Relaxed structures from a DFT study of a free-standing (011) film of 12 cation layers cut from polar orthorhombic (Pca21) HfO2; polar axis c, with 1 × (F⁻ added on the positive face and O replaced by F on the negative face) per 37 Å² cell

They can include metastable forms, forms that only their symmetry keeps from distorting, and reference structures, such as a clean host or a free molecule. Many lattices were held, and may come from another functional. Learned potentials proposed many of the starting structures, and made any amorphous part.

A film (2 F, 24 Hf and 47 O atoms), relaxed in r2SCAN+rVV10:
73
Lattice="5.2247 0 0 0 7.1084 0 0 0 36" pbc="T T F"
F 5.188 6.706 6.982
O 4.015 1.725 8.681
Hf 0.121 0.152 8.796
O 1.332 1.808 8.769
O 3.528 4.397 9.193
O 0.871 5.251 9.178
Hf 0.009 3.373 9.253
Hf 2.751 1.658 10.306
O 3.927 6.915 10.326
Hf 2.443 5.339 10.523
O 1.309 0.148 10.668
O 4.45 2.675 10.998
O 1.645 3.36 10.952
O 3.863 5.105 12.17
Hf 5.022 7.019 12.228
O 3.228 0.945 12.513
Hf 0.174 3.592 12.531
O 1.261 5.426 12.464
O 0.662 1.551 13.088
O 3.961 3.333 14.006
Hf 2.793 5.217 14.031
Hf 2.437 1.716 14.184
O 1.386 3.636 14.286
O 4.563 6.344 14.26
O 1.94 6.859 14.855
O 3.839 1.537 15.771
Hf 5.035 3.398 15.864
Hf 0.159 7.075 15.964
O 1.219 1.833 16.065
O 3.29 4.586 16.058
O 0.663 5.085 16.603
O 3.981 6.869 17.546
Hf 2.766 1.611 17.615
Hf 2.429 5.293 17.74
O 1.367 0.046 17.843
O 4.524 2.789 17.845
O 1.918 3.304 18.368
O 3.833 5.081 19.321
Hf 5.041 6.938 19.392
Hf 0.161 3.511 19.533
O 3.286 1.005 19.617
O 1.219 5.371 19.624
O 0.67 1.518 20.146
O 3.986 3.3 21.108
Hf 2.769 5.149 21.166
Hf 2.43 1.726 21.298
O 1.371 3.583 21.401
O 4.522 6.331 21.393
O 1.923 6.844 21.919
O 3.833 1.524 22.885
Hf 5.04 3.364 22.981
Hf 0.161 7.051 23.066
O 1.217 1.798 23.177
O 3.273 4.525 23.17
O 0.663 5.069 23.682
O 3.975 6.82 24.632
Hf 2.77 1.618 24.719
Hf 2.403 5.218 24.839
O 1.369 0.005 24.962
O 4.513 2.791 24.996
O 1.882 3.271 25.497
O 3.795 5.07 26.443
Hf 5.04 6.881 26.441
O 3.324 0.984 26.677
O 1.19 5.323 26.748
Hf 0.077 3.454 26.826
O 0.669 1.457 27.219
Hf 2.674 5.09 28.205
Hf 2.383 1.65 28.276
O 3.845 3.228 28.28
F 4.607 6.181 28.42
O 1.4 3.523 28.548
O 2.244 6.909 29.018
